Relaxed point defects in PbO2 (Pnma)

Each is one defect in a periodic cell, named by the atoms that it adds and removes. Nearby atoms may have rearranged, and its site needn't be the most stable one. Unless it was free, the lattice is the bulk crystal's, which may come from another functional.

One interstitial Si atom (O48Pb24Si), relaxed in r2SCAN with the lattice free:
73
Lattice="-8.0095 0 -5.5236 8.3178 0.0001 -5.9753 0.0001 -10.7405 -0.0001" pbc="T T T"
O -0.504 -6.315 -10.868
O -0.504 -2.639 -10.868
O -0.618 -9.847 -10.284
Pb -2.428 -6.284 -9.475
Pb -2.428 -2.67 -9.475
O 3.286 -6.628 -9.419
O 1.557 -4.477 -9.413
O 3.285 -2.325 -9.419
O 1.238 -8.527 -9.037
O 1.237 -0.426 -9.037
Si 0.282 -9.847 -8.915
O 4.958 -4.477 -8.276
O -2.873 -8.207 -8.087
O -2.873 -0.746 -8.087
O -2.952 -4.477 -8.014
Pb 3.051 -8.083 -7.771
O -0.963 -6.275 -7.844
O -0.963 -2.679 -7.844
Pb 3.051 -0.87 -7.771
O -0.711 -9.847 -7.652
Pb 2.844 -4.477 -7.72
Pb 7.039 -7.967 -6.806
Pb 6.984 -4.477 -6.813
Pb 7.039 -0.986 -6.806
O -4.799 -9.847 -6.587
O 3.069 -9.847 -6.559
O 3.041 -6.295 -6.566
O 3.041 -2.658 -6.566
Pb -1.25 -7.969 -6.461
Pb -1.236 -4.477 -6.523
Pb -1.25 -0.985 -6.461
O -5.031 -6.263 -6.431
O -5.031 -2.69 -6.431
O 1.036 -4.477 -6.314
O 0.972 -8.064 -6.207
O -7.092 -4.477 -6.157
O 0.971 -0.89 -6.207
O -7.004 -8.13 -5.962
O -7.004 -0.823 -5.962
O 5.368 -8.031 -5.368
O 5.368 -0.923 -5.367
O 5.461 -4.477 -5.254
O -0.817 -6.184 -5.081
O -0.817 -2.77 -5.081
Pb -6.161 -9.847 -4.975
O -0.867 -9.847 -5.018
O -2.86 -8.03 -5.014
O -2.964 -4.477 -5.02
O -2.86 -0.923 -5.014
Pb 1.326 -9.847 -4.884
Pb 1.438 -6.277 -4.912
Pb 1.438 -2.676 -4.912
Pb -6.623 -6.215 -4.831
Pb -6.623 -2.738 -4.831
Pb 5.252 -9.847 -4.162
O 3.171 -9.847 -3.742
O 3.371 -6.324 -3.685
Pb -2.763 -6.249 -3.711
Pb -2.763 -2.704 -3.711
O 3.37 -2.629 -3.685
Pb -2.565 -9.847 -3.628
O 1.324 -4.477 -3.597
O 1.187 -8.014 -3.485
O 1.187 -0.94 -3.485
O -4.737 -9.847 -3.42
O -3.061 -8.071 -2.246
Pb 2.922 -8.001 -2.223
Pb 2.904 -4.477 -2.154
Pb 2.922 -0.953 -2.223
O -3.061 -0.883 -2.246
O -1.166 -6.188 -2.138
O -1.166 -2.766 -2.137
O -1.035 -9.847 -1.87
